Relaxed point defects in MoW6Si14N28 (R3)

Each is one defect in a periodic cell, named by the atoms that it adds and removes. Nearby atoms may have rearranged, and its site needn't be the most stable one. Unless it was free, the lattice is the bulk crystal's, which may come from another functional.

W in place of one N atom (Mo3N83Si42W19, charge +3), loosely relaxed in r2SCAN+rVV10:
147
Lattice="0 -4.4196 9.9396 -11.4823 -6.6293 0 0 -13.2587 0" pbc="T T T"
Mo -3.827 -15.466 0.008
W -9.301 -13.59 0.011
W -1.599 -13.57 0.021
W -4.377 -12.628 0.005
W -9.845 -10.764 0.014
W -2.216 -10.728 0.025
W -4.938 -9.78 0.001
Mo -0.02 -8.825 0.018
W -2.751 -7.886 0.013
W -0.567 -6.006 0.015
W -3.301 -5.053 0.019
W -1.113 -3.169 0.026
W -10.988 -18.239 0.143
W -10.408 -7.974 0.14
N -7.129 -16.104 1.243
N -5.482 -11.361 1.25
N -6.041 -8.524 1.245
N -6.592 -5.688 1.24
N -9.279 -18.003 1.274
N -9.837 -15.164 1.262
N -4.933 -14.196 1.251
N -7.66 -13.262 1.252
N -0.004 -13.264 1.344
N -10.421 -12.309 1.284
N -2.737 -12.311 1.267
N -8.212 -10.425 1.251
N -0.631 -10.379 1.316
N -10.989 -9.582 1.337
N -3.306 -9.462 1.265
N -8.744 -7.551 1.273
N -1.119 -7.563 1.271
N -3.853 -6.631 1.263
N -1.631 -4.739 1.29
N -4.395 -3.794 1.258
N -2.174 -1.896 1.27
Si -9.301 -17.995 3.025
Si -4.408 -17.042 2.993
Si -7.12 -16.1 2.987
Si -9.847 -15.172 3.001
Si -2.209 -15.144 2.997
Si -4.931 -14.203 2.988
Si -7.648 -13.271 2.987
Si -10.356 -12.377 2.985
Si -2.751 -12.309 3.004
Si -5.477 -11.364 2.988
Si -8.199 -10.418 2.982
Si -0.579 -10.409 3.05
Si -3.303 -9.471 3.004
Si -10.933 -9.417 3.025
Si -6.031 -8.525 2.988
Si -8.747 -7.558 3.018
Si -1.121 -7.589 3
Si -3.864 -6.639 3
Si -6.578 -5.68 2.99
Si -1.737 -4.753 2.99
Si -0.016 -13.244 3.075
N -9.845 -19.571 3.529
N -7.661 -17.675 3.49
N -10.404 -16.737 3.5
N -5.486 -15.777 3.48
N -8.213 -14.838 3.485
N -0.566 -14.846 3.549
N -10.953 -13.903 3.504
N -3.294 -13.89 3.492
N -6.023 -12.941 3.484
N -8.755 -11.999 3.493
N -1.119 -11.99 3.537
N -3.845 -11.048 3.489
N -6.575 -10.102 3.482
N -9.298 -9.153 3.504
N -1.671 -9.143 3.525
N -4.399 -8.211 3.49
N -7.113 -7.258 3.493
N -2.212 -6.319 3.511
N -4.941 -5.364 3.482
N -2.756 -3.469 3.506
N -0.025 -4.436 3.748
Si -11.48 -11.055 5.597
N -9.822 -10.728 6.193
N -10.386 -21.124 6.429
N -9.279 -13.599 6.428
N -7.08 -11.681 6.44
N -7.629 -8.831 6.438
N -8.192 -19.255 6.461
N -10.935 -18.3 6.471
N -5.999 -17.364 6.463
N -0.975 -16.492 6.483
N -8.743 -16.424 6.465
N -11.474 -15.451 6.488
N -3.784 -15.485 6.478
N -6.541 -14.53 6.46
N -1.623 -13.586 6.482
N -4.355 -12.632 6.472
N -2.178 -10.725 6.478
N -4.904 -9.78 6.469
N -2.703 -7.866 6.483
N -5.449 -6.94 6.466
N -0.461 -5.891 6.487
N -3.248 -5.048 6.467
Si -8.71 -12.026 6.808
Si -9.271 -9.112 6.809
Si -9.831 -19.546 6.95
Si -7.641 -17.679 6.949
Si -8.175 -14.86 6.943
Si -5.99 -12.956 6.946
Si -6.537 -10.097 6.943
Si -7.087 -7.245 6.945
Si -4.906 -18.622 6.953
Si -2.704 -16.753 6.988
Si -10.382 -16.729 6.963
Si -5.442 -15.793 6.951
Si -0.518 -14.82 6.979
Si -10.898 -13.898 6.981
Si -3.267 -13.896 6.966
Si -1.09 -11.99 6.963
Si -3.817 -11.048 6.959
Si -1.635 -9.148 6.971
Si -4.354 -8.198 6.958
Si -2.167 -6.288 6.99
W -10.879 -10.931 8.178
N -8.918 -11.906 8.577
N -9.407 -9.276 8.585
N -7.121 -20.529 8.683
N -9.847 -19.576 8.69
N -4.919 -18.617 8.69
N -7.663 -17.685 8.692
N -10.4 -16.746 8.705
N -2.7 -16.735 8.705
N -5.47 -15.782 8.69
N -8.22 -14.851 8.684
N -0.578 -14.844 8.716
N -10.951 -13.908 8.721
N -3.289 -13.887 8.704
N -6.028 -12.94 8.683
N -1.114 -11.986 8.702
N -3.84 -11.045 8.7
N -6.583 -10.108 8.682
N -1.654 -9.156 8.712
N -4.378 -8.218 8.697
N -2.14 -6.302 8.706
W -8.771 -20.842 9.931
W -6.562 -18.943 9.936
W -7.117 -16.103 9.936
Mo -7.685 -13.259 9.924
W -5.488 -11.371 9.937
W -8.226 -10.419 9.929
W -6.027 -8.528 9.935

W in place of one N atom (Mo3N83Si42W19, charge -1, atomic moments summing to 1.7 μB), loosely relaxed in r2SCAN+rVV10:
147
Lattice="0 -4.4196 9.9396 -11.4823 -6.6293 0 0 -13.2587 0" pbc="T T T"
W -8.744 -16.411 0.001
W -9.297 -13.582 0.028
W -1.639 -13.576 0.002
W -9.838 -10.748 0.046
Mo 0.001 -8.835 0.022
W -10.381 -7.871 0.019
W -2.729 -7.889 0.002
W -0.549 -5.998 0.034
W -1.095 -3.153 0.035
N -9.284 -18.006 1.225
N -7.083 -16.117 1.227
N -4.928 -14.199 1.244
N -7.642 -13.26 1.242
N -2.741 -12.314 1.247
N -5.478 -11.361 1.236
N -8.187 -10.406 1.242
N -0.559 -10.435 1.24
N -3.302 -9.476 1.227
N -6.007 -8.519 1.225
N -8.741 -7.558 1.239
N -3.853 -6.633 1.225
N -6.563 -5.692 1.222
N -4.379 -3.805 1.237
N -9.827 -15.158 1.285
N 0.001 -13.241 1.254
N -10.389 -12.322 1.302
N -10.923 -9.441 1.271
N -1.107 -7.569 1.285
N -1.658 -4.728 1.259
N -2.184 -1.885 1.262
Si -9.287 -18.029 2.958
Si -4.363 -17.053 2.973
Si -7.07 -16.118 2.96
Si -2.187 -15.145 2.998
Si -4.919 -14.209 2.981
Si -7.649 -13.263 2.985
Si -0.002 -13.239 2.993
Si -2.743 -12.31 2.985
Si -5.481 -11.37 2.974
Si -8.174 -10.393 2.973
Si -0.556 -10.421 2.982
Si -3.315 -9.492 2.961
Si -10.938 -9.426 2.998
Si -6.01 -8.516 2.959
Si -8.74 -7.58 2.973
Si -3.861 -6.62 2.959
Si -6.568 -5.685 2.958
Si -1.643 -4.728 3.001
Si -9.82 -15.186 3.073
Si -10.38 -12.282 3.09
Si -1.127 -7.581 3.072
N -7.649 -17.692 3.448
N -10.389 -16.847 3.443
N -8.092 -14.864 3.446
N -1.718 -9.233 3.445
N -9.832 -19.597 3.469
N -5.438 -15.796 3.467
N -0.553 -14.8 3.491
N -3.285 -13.887 3.481
N -6 -12.945 3.473
N -1.11 -12.004 3.48
N -8.654 -11.94 3.454
N -3.855 -11.065 3.467
N -6.539 -10.079 3.466
N -9.281 -9.141 3.473
N -4.386 -8.206 3.453
N -7.103 -7.26 3.458
N -2.287 -6.263 3.455
N -4.949 -5.361 3.459
N -0.035 -4.313 3.468
N -2.742 -3.456 3.482
W -10.93 -13.898 4.637
N -4.375 -12.63 6.447
N -7.113 -11.683 6.441
N -4.92 -9.789 6.444
N -7.655 -8.837 6.445
N -10.392 -21.142 6.462
N -8.204 -19.26 6.461
N -10.935 -18.307 6.481
N -6.017 -17.368 6.455
N -8.75 -16.425 6.47
N -1.094 -16.412 6.462
N -3.827 -15.47 6.457
N -11.469 -15.444 6.504
N -6.569 -14.527 6.453
N -9.326 -13.582 6.486
N -1.639 -13.567 6.466
N -9.844 -10.722 6.453
N -2.182 -10.73 6.468
N -2.733 -7.895 6.466
N -5.467 -6.947 6.452
N -0.524 -6.02 6.493
N -3.277 -5.055 6.461
Si -4.921 -18.629 6.945
Si -2.734 -16.733 6.95
Si -5.47 -15.789 6.94
Si -3.28 -13.889 6.945
Si -6.018 -12.946 6.931
Si -8.749 -11.981 6.943
Si -3.828 -11.051 6.939
Si -6.562 -10.102 6.925
Si -9.295 -9.143 6.942
Si -4.378 -8.212 6.942
Si -7.108 -7.262 6.943
Si -9.841 -19.57 6.968
Si -7.654 -17.687 6.955
Si -10.379 -16.743 6.985
Si -8.199 -14.853 6.958
Si -0.547 -14.83 6.956
Si -1.092 -11.993 6.973
Si -11.476 -11.033 6.955
Si -1.651 -9.156 6.972
Si -2.197 -6.32 6.963
Si -10.934 -13.89 7.133
N -9.299 -22.401 8.673
N -7.105 -20.52 8.674
N -9.835 -19.566 8.7
N -4.926 -18.618 8.677
N -7.663 -17.683 8.687
N -10.394 -16.731 8.716
N -2.735 -16.739 8.681
N -5.477 -15.787 8.671
N -8.225 -14.847 8.686
N -0.552 -14.839 8.686
N -3.276 -13.887 8.676
N -6.008 -12.946 8.661
N -8.766 -11.991 8.67
N -1.093 -11.982 8.705
N -3.822 -11.053 8.671
N -6.562 -10.107 8.656
N -1.63 -9.147 8.701
N -4.372 -8.218 8.673
N -2.165 -6.316 8.692
N -0.001 -4.422 8.685
N -10.928 -13.891 8.786
W -10.939 -22.722 9.931
W -6.557 -18.943 9.93
W -4.38 -17.045 9.93
W -7.116 -16.1 9.931
W -2.193 -15.156 9.931
W -4.924 -14.207 9.916
Mo -7.655 -13.253 9.918
W -5.471 -11.37 9.909
W -8.201 -10.415 9.912
W -3.286 -9.475 9.931
W -6.009 -8.534 9.915
Mo -3.827 -6.629 9.934

W in place of one N atom (Mo3N83Si42W19, charge -3), loosely relaxed in r2SCAN+rVV10:
147
Lattice="0 -4.4196 9.9396 -11.4823 -6.6293 0 0 -13.2587 0" pbc="T T T"
W -8.745 -16.406 0.007
W -9.301 -13.584 0.044
W -9.836 -10.746 0.039
Mo 0.001 -8.831 0.035
W -10.38 -7.868 0.002
W -2.729 -7.89 0.004
W -0.548 -6.003 0.047
W -1.096 -3.152 0.026
N -11.479 -19.866 1.247
N -9.278 -18.011 1.22
N -7.074 -16.126 1.225
N -4.927 -14.201 1.247
N -2.743 -12.312 1.245
N -5.483 -11.361 1.233
N -8.184 -10.398 1.23
N -0.558 -10.429 1.248
N -3.315 -9.481 1.222
N -6.013 -8.518 1.211
N -8.74 -7.558 1.223
N -3.86 -6.635 1.218
N -6.562 -5.697 1.211
N -4.373 -3.811 1.236
N -9.819 -15.166 1.303
N -7.645 -13.261 1.251
N -10.385 -12.306 1.313
N -10.921 -9.431 1.256
N -1.122 -7.571 1.304
N -1.652 -4.728 1.261
N -2.18 -1.885 1.259
Si -6.011 -8.514 2.944
Si -6.57 -5.685 2.945
Si -9.287 -18.034 2.955
Si -4.343 -17.063 2.974
Si -7.055 -16.125 2.961
Si -2.181 -15.149 2.998
Si -4.925 -14.211 2.986
Si -7.69 -13.275 3.006
Si -0.004 -13.219 2.987
Si -2.74 -12.304 2.987
Si -5.498 -11.383 2.973
Si -8.169 -10.387 2.963
Si -0.547 -10.378 3.003
Si -3.329 -9.502 2.957
Si -10.94 -9.412 2.987
Si -8.741 -7.581 2.956
Si -3.868 -6.617 2.953
Si -1.612 -4.755 3.015
Si -9.841 -15.158 3.159
Si -10.386 -12.314 3.17
Si -1.098 -7.576 3.162
N -7.644 -17.701 3.437
N -4.399 -8.205 3.439
N -7.105 -7.261 3.44
N -9.827 -19.608 3.457
N -10.378 -16.885 3.453
N -5.418 -15.808 3.463
N -8.052 -14.889 3.455
N -0.551 -14.778 3.48
N -3.284 -13.887 3.474
N -6.01 -12.953 3.472
N -1.112 -11.991 3.475
N -8.624 -11.908 3.458
N -3.875 -11.077 3.46
N -6.533 -10.068 3.455
N -1.761 -9.257 3.453
N -9.276 -9.132 3.455
N -2.329 -6.248 3.459
N -4.963 -5.361 3.451
N -0.034 -4.268 3.472
N -2.729 -3.46 3.478
W -10.936 -13.897 4.624
N -6.567 -14.531 6.447
N -4.373 -12.63 6.442
N -7.111 -11.681 6.432
N -4.918 -9.79 6.441
N -7.655 -8.834 6.444
N -10.392 -21.138 6.467
N -8.205 -19.262 6.468
N -10.935 -18.31 6.491
N -6.018 -17.371 6.458
N -8.746 -16.436 6.478
N -1.096 -16.406 6.463
N -11.47 -15.456 6.518
N -3.828 -15.47 6.457
N -9.315 -13.581 6.492
N -1.639 -13.565 6.47
N -9.842 -10.711 6.452
N -2.181 -10.733 6.47
N -2.739 -7.897 6.472
N -5.468 -6.948 6.454
N -0.531 -6.01 6.502
N -3.28 -5.054 6.462
Si -4.92 -18.63 6.948
Si -2.733 -16.733 6.95
Si -5.471 -15.79 6.939
Si -8.206 -14.854 6.945
Si -3.28 -13.889 6.947
Si -6.019 -12.948 6.92
Si -8.755 -11.984 6.922
Si -3.825 -11.052 6.938
Si -11.475 -11.036 6.943
Si -6.562 -10.103 6.919
Si -9.296 -9.141 6.945
Si -4.376 -8.213 6.944
Si -7.108 -7.262 6.949
Si -9.843 -19.568 6.983
Si -7.655 -17.689 6.966
Si -10.38 -16.739 6.989
Si -0.548 -14.828 6.962
Si -1.091 -11.991 6.983
Si -1.644 -9.153 6.967
Si -2.19 -6.322 6.953
Si -10.932 -13.891 7.1
N -6.009 -12.947 8.646
N -6.561 -10.105 8.646
N -9.298 -22.394 8.672
N -7.103 -20.519 8.675
N -9.835 -19.564 8.711
N -4.927 -18.622 8.677
N -7.664 -17.689 8.694
N -10.393 -16.737 8.723
N -2.738 -16.737 8.68
N -5.477 -15.792 8.668
N -8.221 -14.854 8.676
N -0.552 -14.832 8.688
N -3.276 -13.89 8.673
N -8.764 -11.984 8.654
N -1.093 -11.983 8.712
N -3.819 -11.053 8.665
N -1.629 -9.152 8.701
N -4.371 -8.219 8.671
N -2.171 -6.314 8.687
N -0.002 -4.412 8.678
N -10.93 -13.891 8.765
W -10.939 -22.715 9.929
W -6.558 -18.943 9.935
W -1.639 -17.993 9.937
W -4.384 -17.05 9.931
W -7.119 -16.103 9.928
W -2.188 -15.154 9.932
W -4.93 -14.205 9.908
Mo -7.658 -13.254 9.901
W -5.47 -11.374 9.896
W -8.202 -10.415 9.901
W -3.281 -9.476 9.929
W -6.004 -8.536 9.911
Mo -3.825 -6.632 9.934

W in place of one N atom (Mo3N83Si42W19, charge +2, atomic moments summing to 0.8 μB), loosely relaxed in r2SCAN+rVV10:
147
Lattice="0 -4.4196 9.9396 -11.4823 -6.6293 0 0 -13.2587 0" pbc="T T T"
Mo -3.825 -15.467 0.006
W -6.561 -14.524 -0.001
W -9.302 -13.588 0.013
W -1.599 -13.571 0.005
W -4.377 -12.628 0.003
W -9.843 -10.753 0.014
W -2.203 -10.731 0.021
W -4.934 -9.778 0.004
Mo -0.015 -8.833 0.018
W -2.747 -7.886 0.014
W -5.486 -6.951 0.004
W -8.233 -6.002 0.01
W -0.565 -6.007 0.014
W -3.296 -5.051 0.019
W -6.025 -4.11 0.002
W -1.106 -3.162 0.022
W -10.965 -18.273 0.138
W -10.396 -7.934 0.141
N -7.125 -16.105 1.248
N -9.274 -17.994 1.294
N -9.836 -15.163 1.264
N -4.93 -14.197 1.252
N -7.659 -13.262 1.253
N -0.008 -13.262 1.34
N -10.42 -12.305 1.283
N -2.735 -12.31 1.262
N -5.479 -11.361 1.251
N -8.21 -10.425 1.253
N -0.613 -10.386 1.309
N -10.979 -9.569 1.328
N -3.299 -9.464 1.265
N -6.035 -8.523 1.252
N -8.733 -7.556 1.294
N -1.115 -7.565 1.27
N -3.847 -6.63 1.266
N -6.582 -5.687 1.254
N -1.626 -4.735 1.287
N -4.39 -3.793 1.26
N -2.171 -1.896 1.265
Si -9.297 -17.992 3.03
Si -4.402 -17.042 2.993
Si -7.116 -16.101 2.99
Si -9.845 -15.172 3.001
Si -2.202 -15.143 2.99
Si -4.927 -14.202 2.987
Si -7.647 -13.27 2.987
Si -10.354 -12.374 2.982
Si -2.745 -12.308 2.997
Si -5.474 -11.363 2.988
Si -8.198 -10.416 2.983
Si -0.571 -10.411 3.038
Si -3.298 -9.471 3.002
Si -10.927 -9.411 3.013
Si -6.028 -8.523 2.992
Si -8.742 -7.558 3.025
Si -1.116 -7.588 2.998
Si -3.858 -6.637 3
Si -6.572 -5.679 2.998
Si -1.73 -4.751 2.985
Si -0.011 -13.242 3.065
N -9.842 -19.569 3.534
N -7.654 -17.674 3.504
N -10.402 -16.733 3.508
N -5.48 -15.777 3.482
N -8.209 -14.838 3.487
N -0.562 -14.845 3.543
N -10.949 -13.901 3.503
N -3.29 -13.889 3.488
N -6.02 -12.941 3.484
N -8.752 -12 3.489
N -1.115 -11.988 3.534
N -3.841 -11.049 3.488
N -6.572 -10.102 3.484
N -9.295 -9.154 3.507
N -1.665 -9.144 3.521
N -4.393 -8.21 3.491
N -7.106 -7.257 3.507
N -2.206 -6.318 3.509
N -4.933 -5.363 3.49
N -2.75 -3.468 3.503
N -0.026 -4.436 3.737
Si -0.006 -4.427 5.591
N -9.813 -10.727 6.141
N -10.389 -21.122 6.429
N -1.003 -16.478 6.444
N -9.282 -13.601 6.427
N -0.483 -5.915 6.446
N -8.195 -19.256 6.466
N -10.937 -18.299 6.474
N -6.004 -17.364 6.467
N -8.746 -16.424 6.469
N -3.795 -15.482 6.475
N -11.477 -15.449 6.492
N -6.546 -14.528 6.464
N -1.625 -13.587 6.486
N -4.361 -12.632 6.474
N -7.094 -11.683 6.454
N -2.183 -10.727 6.478
N -4.915 -9.784 6.473
N -7.643 -8.836 6.454
N -2.714 -7.873 6.479
N -5.457 -6.944 6.47
N -3.259 -5.05 6.464
Si -8.733 -12.022 6.832
Si -9.292 -9.124 6.833
Si -8.182 -14.856 6.947
Si -9.835 -19.55 6.954
Si -4.913 -18.625 6.955
Si -7.645 -17.68 6.953
Si -2.71 -16.752 6.979
Si -10.386 -16.726 6.966
Si -5.448 -15.791 6.954
Si -0.518 -14.831 6.982
Si -10.903 -13.886 6.984
Si -3.269 -13.896 6.967
Si -5.999 -12.953 6.954
Si -1.092 -11.993 6.965
Si -3.822 -11.049 6.962
Si -6.551 -10.101 6.957
Si -1.637 -9.148 6.971
Si -4.362 -8.203 6.961
Si -7.097 -7.252 6.953
Si -2.173 -6.292 6.979
W -10.935 -10.944 8.061
N -8.933 -11.903 8.597
N -9.419 -9.284 8.605
N -7.119 -20.53 8.69
N -9.845 -19.577 8.693
N -4.921 -18.618 8.691
N -7.663 -17.685 8.694
N -10.399 -16.742 8.706
N -2.705 -16.731 8.697
N -5.471 -15.779 8.692
N -0.564 -14.858 8.717
N -8.22 -14.848 8.687
N -10.943 -13.888 8.722
N -3.286 -13.887 8.704
N -6.024 -12.938 8.689
N -1.111 -11.988 8.702
N -3.839 -11.045 8.702
N -6.586 -10.109 8.693
N -1.651 -9.154 8.71
N -4.379 -8.221 8.698
N -2.143 -6.307 8.696
W -8.771 -20.847 9.934
W -7.117 -16.102 9.938
Mo -7.685 -13.253 9.929

W in place of one N atom (Mo3N83Si42W19, charge -2, atomic moments summing to 0.8 μB), loosely relaxed in r2SCAN+rVV10:
147
Lattice="0 -4.4196 9.9396 -11.4823 -6.6293 0 0 -13.2587 0" pbc="T T T"
W -8.745 -16.409 0.003
W -9.3 -13.581 0.037
W -9.841 -10.748 0.045
Mo 0 -8.833 0.03
W -10.381 -7.868 0.01
W -2.727 -7.888 0.007
W -0.549 -5.998 0.045
W -1.094 -3.152 0.027
N -11.479 -19.867 1.25
N -9.278 -18.011 1.22
N -7.079 -16.124 1.224
N -4.928 -14.199 1.245
N -2.741 -12.314 1.247
N -5.481 -11.362 1.237
N -8.189 -10.404 1.24
N -0.558 -10.431 1.246
N -3.305 -9.477 1.229
N -6.007 -8.52 1.219
N -8.74 -7.558 1.23
N -3.857 -6.634 1.22
N -6.561 -5.696 1.215
N -4.376 -3.808 1.234
N -9.824 -15.161 1.288
N -7.647 -13.261 1.251
N -10.388 -12.315 1.312
N -10.923 -9.434 1.261
N -1.114 -7.568 1.302
N -1.66 -4.723 1.255
N -2.182 -1.884 1.258
Si -9.281 -18.035 2.953
Si -4.354 -17.058 2.971
Si -7.061 -16.129 2.958
Si -2.185 -15.142 2.996
Si -4.925 -14.21 2.983
Si -7.68 -13.278 3.003
Si -0.001 -13.229 2.989
Si -2.739 -12.305 2.987
Si -5.49 -11.379 2.975
Si -8.175 -10.393 2.973
Si -0.542 -10.397 2.996
Si -3.316 -9.495 2.964
Si -10.943 -9.422 2.989
Si -6.008 -8.517 2.953
Si -8.74 -7.584 2.964
Si -3.859 -6.616 2.954
Si -6.566 -5.69 2.95
Si -1.637 -4.729 3
Si -9.842 -15.158 3.096
Si -10.383 -12.307 3.138
Si -1.107 -7.578 3.133
N -7.641 -17.703 3.442
N -10.371 -16.864 3.441
N -8.077 -14.891 3.449
N -4.388 -8.203 3.447
N -7.103 -7.265 3.449
N -2.301 -6.248 3.448
N -9.827 -19.605 3.461
N -5.428 -15.803 3.463
N -0.553 -14.789 3.484
N -3.286 -13.884 3.477
N -6.011 -12.952 3.473
N -1.107 -11.995 3.477
N -8.646 -11.926 3.469
N -3.864 -11.07 3.466
N -6.537 -10.076 3.462
N -1.732 -9.243 3.46
N -9.282 -9.139 3.465
N -4.953 -5.362 3.454
N -0.04 -4.296 3.458
N -2.74 -3.452 3.478
W -10.919 -13.909 4.619
N -4.374 -12.63 6.446
N -7.112 -11.683 6.437
N -4.919 -9.79 6.441
N -7.655 -8.835 6.443
N -10.392 -21.139 6.465
N -8.205 -19.26 6.464
N -10.936 -18.307 6.487
N -6.018 -17.369 6.458
N -8.75 -16.429 6.475
N -1.094 -16.409 6.463
N -3.828 -15.47 6.459
N -11.469 -15.447 6.506
N -6.569 -14.529 6.452
N -9.323 -13.582 6.485
N -1.639 -13.565 6.471
N -9.842 -10.716 6.452
N -2.181 -10.731 6.469
N -2.738 -7.896 6.467
N -5.468 -6.947 6.452
N -0.528 -6.014 6.495
N -3.279 -5.054 6.462
Si -4.921 -18.629 6.948
Si -2.733 -16.733 6.95
Si -5.471 -15.789 6.941
Si -3.28 -13.889 6.948
Si -6.019 -12.947 6.927
Si -8.753 -11.983 6.931
Si -3.826 -11.051 6.938
Si -11.475 -11.036 6.947
Si -6.563 -10.103 6.92
Si -9.295 -9.141 6.943
Si -4.378 -8.212 6.942
Si -7.108 -7.261 6.945
Si -9.843 -19.568 6.975
Si -7.655 -17.687 6.962
Si -10.381 -16.739 6.988
Si -8.203 -14.852 6.955
Si -0.548 -14.829 6.96
Si -1.092 -11.99 6.98
Si -1.647 -9.153 6.966
Si -2.192 -6.321 6.954
Si -10.937 -13.886 7.115
N -6.56 -10.107 8.649
N -9.297 -22.398 8.671
N -7.104 -20.519 8.673
N -9.836 -19.564 8.705
N -4.928 -18.618 8.678
N -7.664 -17.685 8.692
N -10.396 -16.733 8.721
N -2.736 -16.737 8.681
N -5.478 -15.79 8.672
N -8.224 -14.85 8.684
N -0.553 -14.835 8.689
N -3.275 -13.887 8.677
N -6.007 -12.949 8.655
N -8.764 -11.989 8.661
N -1.093 -11.981 8.711
N -3.82 -11.055 8.668
N -1.629 -9.149 8.698
N -4.372 -8.218 8.67
N -2.169 -6.314 8.688
N -0.001 -4.415 8.681
N -10.927 -13.89 8.774
W -10.937 -22.716 9.931
W -6.56 -18.944 9.934
W -1.639 -17.994 9.939
W -4.38 -17.045 9.932
W -7.119 -16.101 9.933
W -2.192 -15.154 9.934
W -4.925 -14.209 9.915
Mo -7.655 -13.254 9.912
W -5.472 -11.373 9.902
W -8.199 -10.416 9.905
W -3.284 -9.476 9.927
W -6.007 -8.535 9.912
Mo -3.828 -6.63 9.933

Mo in place of one N atom (Mo4N83Si42W18, charge +1), loosely relaxed in r2SCAN+rVV10:
147
Lattice="0 -4.4196 9.9396 -11.4823 -6.6293 0 0 -13.2587 0" pbc="T T T"
W -9.839 -10.752 0.045
W -10.384 -7.88 0.013
W -0.55 -5.989 0
W -1.095 -3.15 0.02
N -9.308 -17.97 1.247
N -7.085 -16.107 1.214
N -9.82 -15.153 1.199
N -4.921 -14.191 1.233
N -7.638 -13.251 1.232
N 0 -13.243 1.243
N -2.731 -12.304 1.237
N -5.464 -11.352 1.242
N -0.543 -10.404 1.225
N -6.006 -8.516 1.239
N -8.755 -7.558 1.248
N -1.104 -7.564 1.205
N -3.85 -6.626 1.221
N -6.571 -5.684 1.228
N -1.654 -4.722 1.246
N -4.378 -3.796 1.229
N -2.181 -1.879 1.246
N -10.4 -12.362 1.301
N -8.197 -10.426 1.259
N -10.933 -9.462 1.275
N -3.258 -9.451 1.255
Si -7.046 -16.101 2.945
Si -9.71 -15.12 2.892
Si -0.535 -10.379 2.942
Si -1.175 -7.469 2.898
Si -11.477 -19.864 2.981
Si -9.283 -17.969 2.994
Si -4.361 -17.032 2.964
Si -2.18 -15.123 2.982
Si -4.9 -14.184 2.969
Si -7.612 -13.232 2.971
Si -2.723 -12.282 2.973
Si -5.453 -11.339 2.978
Si -8.203 -10.415 2.994
Si -10.932 -9.465 3.006
Si -3.281 -9.434 3
Si -6.023 -8.514 2.974
Si -8.75 -7.565 2.984
Si -3.881 -6.597 2.952
Si -6.575 -5.671 2.964
Si -1.652 -4.694 2.982
Si -10.413 -12.389 3.093
N -8.084 -14.83 3.423
N -2.278 -6.24 3.432
N -9.838 -19.548 3.476
N -7.644 -17.656 3.461
N -10.383 -16.673 3.498
N -5.429 -15.768 3.459
N -0.54 -14.811 3.48
N -3.266 -13.857 3.469
N -5.98 -12.916 3.469
N -8.722 -11.996 3.489
N -1.08 -11.954 3.461
N -3.812 -11.019 3.474
N -6.556 -10.088 3.475
N -9.29 -9.143 3.485
N -1.61 -9.104 3.502
N -4.386 -8.181 3.47
N -7.111 -7.247 3.467
N -4.949 -5.338 3.458
N -0.015 -4.404 3.495
N -2.735 -3.435 3.471
Mo -11.135 -14.473 4.577
N -10.392 -21.158 6.439
N -8.2 -19.263 6.436
N -6.012 -17.367 6.445
N -1.096 -16.43 6.44
N -9.344 -13.616 6.421
N -1.644 -13.579 6.446
N -4.383 -12.639 6.446
N -7.119 -11.698 6.443
N -9.845 -10.743 6.432
N -2.195 -10.738 6.448
N -4.932 -9.796 6.438
N -7.659 -8.847 6.438
N -2.739 -7.909 6.45
N -5.467 -6.949 6.438
N -0.528 -6.061 6.418
N -3.274 -5.062 6.447
N -10.938 -18.316 6.452
N -8.757 -16.434 6.458
N -3.829 -15.475 6.451
N -6.575 -14.533 6.455
N -0.002 -8.849 6.508
Si -9.838 -19.585 6.928
Si -4.921 -18.631 6.933
Si -7.646 -17.694 6.936
Si -2.737 -16.738 6.938
Si -5.468 -15.79 6.94
Si -0.549 -14.844 6.928
Si -3.284 -13.897 6.936
Si -6.021 -12.955 6.941
Si -8.755 -11.999 6.928
Si -1.1 -12.005 6.938
Si -11.479 -11.051 6.923
Si -3.843 -11.06 6.928
Si -6.572 -10.112 6.926
Si -9.297 -9.158 6.926
Si -4.391 -8.218 6.931
Si -7.107 -7.268 6.922
Si -2.206 -6.332 6.944
Si -10.369 -16.776 6.99
Si -8.2 -14.867 6.955
Si -1.685 -9.177 6.981
Si -10.932 -13.886 7.097
N -9.302 -22.414 8.663
N -7.095 -20.519 8.658
N -9.823 -19.567 8.66
N -4.92 -18.611 8.667
N -7.65 -17.671 8.671
N -10.392 -16.726 8.706
N -2.732 -16.731 8.674
N -5.47 -15.774 8.676
N -8.229 -14.844 8.687
N -0.553 -14.846 8.663
N -3.278 -13.886 8.673
N -6.011 -12.948 8.675
N -8.769 -12.006 8.666
N -1.101 -11.975 8.668
N -3.836 -11.047 8.663
N -6.573 -10.112 8.662
N -1.635 -9.142 8.693
N -4.376 -8.217 8.664
N -2.158 -6.313 8.673
N -0.001 -4.437 8.663
N -10.924 -13.898 8.761
W -10.94 -22.723 9.918
W -8.732 -20.837 9.906
Mo -11.478 -19.883 9.903
W -6.55 -18.935 9.916
W -9.284 -17.995 9.929
W -1.637 -17.992 9.927
W -4.374 -17.037 9.925
W -7.108 -16.093 9.93
W -2.186 -15.148 9.924
W -4.915 -14.2 9.932
Mo -7.66 -13.26 9.933
W -2.741 -12.302 9.913
W -5.478 -11.368 9.915
W -8.211 -10.414 9.922
W -3.292 -9.469 9.923
W -6.012 -8.532 9.91
Mo -3.824 -6.625 9.921
